Relaxed structures: MgZn2P2

In MgZn2P2, every P atom was replaced by As or Sb. Each began in the structure of MgZn2P2, and the atoms and the lattice relaxed within its symmetry.

MgZn2P2 (P-3m1), relaxed in r2SCAN:
{"group": "P-3m1", "cell": {"a": 3.92, "c": 6.488}, "sites": [["Mg", "1a", 0, 0, 0], ["P", "2d", "1/3", "2/3", 0.7561], ["Zn", "2d", "1/3", "2/3", 0.3676]]}

MgZn2P2 (P-3m1), relaxed in PBEsol:
{"group": "P-3m1", "cell": {"a": 3.9, "c": 6.444}, "sites": [["Mg", "1a", 0, 0, 0], ["P", "2d", "1/3", "2/3", 0.7575], ["Zn", "2d", "1/3", "2/3", 0.3689]]}

MgZn2As2 (P-3m1), relaxed in PBEsol:
{"group": "P-3m1", "cell": {"a": 4.033, "c": 6.653}, "sites": [["As", "2d", "1/3", "2/3", 0.7621], ["Mg", "1a", 0, 0, 0], ["Zn", "2d", "1/3", "2/3", 0.3749]]}

MgZn2Sb2 (P-3m1), relaxed in r2SCAN:
{"group": "P-3m1", "cell": {"a": 4.333, "c": 7.208}, "sites": [["Mg", "1a", 0, 0, 0], ["Sb", "2d", "1/3", "2/3", 0.7623], ["Zn", "2d", "1/3", "2/3", 0.3803]]}

MgZn2Sb2 (P-3m1), relaxed in PBEsol:
{"group": "P-3m1", "cell": {"a": 4.3, "c": 7.171}, "sites": [["Mg", "1a", 0, 0, 0], ["Sb", "2d", "1/3", "2/3", 0.7643], ["Zn", "2d", "1/3", "2/3", 0.383]]}

MgZn2As2 (P-3m1), held on the lattice of MgZn2P2, relaxed in r2SCAN:
{"group": "P-3m1", "cell": {"a": 3.921, "c": 6.486}, "sites": [["As", "2d", "1/3", "2/3", 0.7662], ["Mg", "1a", 0, 0, 0], ["Zn", "2d", "1/3", "2/3", 0.376]]}

MgZn2As2 (P-3m1), held on the lattice of MgZn2P2, relaxed in PBEsol:
{"group": "P-3m1", "cell": {"a": 3.901, "c": 6.441}, "sites": [["As", "2d", "1/3", "2/3", 0.7684], ["Mg", "1a", 0, 0, 0], ["Zn", "2d", "1/3", "2/3", 0.3775]]}
